Relaxed crystal structures

RbMoS2 (P-1), relaxed in r2SCAN+rVV10:
{"group": "P-1", "cell": {"a": 6.892, "b": 7.059, "c": 7.988, "alpha": 102.74, "beta": 89.93, "gamma": 60.39}, "sites": [["Rb", "2i", -0.0053, 0.2687, 0.5175], ["Rb", "2i", 0.4852, 0.2757, 0.5164], ["Mo", "2i", 0.2499, 0.1894, -0.0057], ["Mo", "2i", 0.2009, 0.7912, 0.0029], ["S", "2i", 0.8764, 0.0094, 0.2141], ["S", "2i", 0.3866, 0.9675, 0.1934], ["S", "2i", 0.8932, 0.4778, 0.1668], ["S", "2i", 0.3895, 0.4536, 0.1519]]}

Rb2Mo6Se3S3 (P-6), relaxed in r2SCAN+rVV10:
{"group": "P-6", "cell": {"a": 9.118, "c": 4.445}, "sites": [["Rb", "1c", "1/3", "2/3", 0], ["Rb", "1f", "2/3", "1/3", 0.5], ["Mo", "3j", 0.0283, 0.1783, 0], ["Mo", "3k", 0.9718, 0.8201, 0.5], ["S", "3j", 0.3394, 0.2838, 0], ["Se", "3k", 0.6415, 0.6992, 0.5]]}

Rb2W3Mo3S6 (P-6), relaxed in r2SCAN+rVV10:
{"group": "P-6", "cell": {"a": 8.963, "c": 4.411}, "sites": [["Rb", "1c", "1/3", "2/3", 0], ["Rb", "1f", "2/3", "1/3", 0.5], ["Mo", "3j", 0.0285, 0.1833, 0], ["W", "3k", 0.972, 0.8186, 0.5], ["S", "3j", 0.3472, 0.2911, 0], ["S", "3k", 0.6519, 0.7081, 0.5]]}

Rb2W3Mo3S6 (P-6), relaxed in r2SCAN:
{"group": "P-6", "cell": {"a": 9.122, "c": 4.422}, "sites": [["Rb", "1c", "1/3", "2/3", 0], ["Rb", "1f", "2/3", "1/3", 0.5], ["Mo", "3j", 0.0289, 0.1805, 0], ["W", "3k", 0.9715, 0.8213, 0.5], ["S", "3j", 0.3419, 0.2854, 0], ["S", "3k", 0.6571, 0.7137, 0.5]]}

Rb2Cr3Mo3S6 (P-6), relaxed in r2SCAN+rVV10:
{"group": "P-6", "cell": {"a": 8.865, "c": 4.268}, "sites": [["Rb", "1c", "1/3", "2/3", 0], ["Rb", "1f", "2/3", "1/3", 0.5], ["Mo", "3j", 0.0278, 0.1805, 0], ["Cr", "3k", 0.9721, 0.8217, 0.5], ["S", "3j", 0.3455, 0.2908, 0], ["S", "3k", 0.6675, 0.7214, 0.5]]}

RbMoO2F3 (Imma), relaxed in r2SCAN+rVV10:
{"group": "Imma", "cell": {"a": 6.255, "b": 5.473, "c": 13.314}, "sites": [["Rb", "4e", 0, 0.25, 0.6115], ["Mo", "4e", 0, 0.25, 0.124], ["O", "8h", 0, 0.0082, 0.2036], ["F", "4a", 0, 0, 0], ["F", "8i", 0.296, 0.25, 0.0889]]}

RbWMo2S3 (Pm), relaxed in r2SCAN+rVV10:
{"group": "Pm", "cell": {"a": 8.961, "b": 4.413, "c": 8.953, "beta": 120.04}, "sites": [["Rb", "1a", 0.3333, 0, 0.6667], ["Rb", "1b", 0.6682, 0.5, 0.3347], ["Mo", "1a", 0.0291, 0, 0.1827], ["Mo", "1a", 0.8174, 0, 0.8438], ["Mo", "1a", 0.1538, 0, 0.9695], ["Mo", "1b", 0.9717, 0.5, 0.8162], ["W", "1b", 0.1815, 0.5, 0.1524], ["W", "1b", 0.8473, 0.5, 0.0274], ["S", "1a", 0.3471, 0, 0.2893], ["S", "1a", 0.7098, 0, 0.055], ["S", "1a", 0.9437, 0, 0.6519], ["S", "1b", 0.6514, 0.5, 0.7093], ["S", "1b", 0.2928, 0.5, 0.9453], ["S", "1b", 0.0572, 0.5, 0.3479]]}

RbWMo2S3 (P21/m), relaxed in r2SCAN+rVV10:
{"group": "P2_1/m", "cell": {"a": 8.942, "b": 4.413, "c": 8.96, "beta": 119.91}, "sites": [["Rb", "2e", 0.3349, 0.25, 0.6679], ["W", "2e", 0.028, 0.25, 0.1809], ["Mo", "2e", 0.8165, 0.25, 0.8463], ["Mo", "2e", 0.1556, 0.25, 0.9725], ["S", "2e", 0.3464, 0.25, 0.2926], ["S", "2e", 0.7102, 0.25, 0.0595], ["S", "2e", 0.9442, 0.25, 0.6539]]}
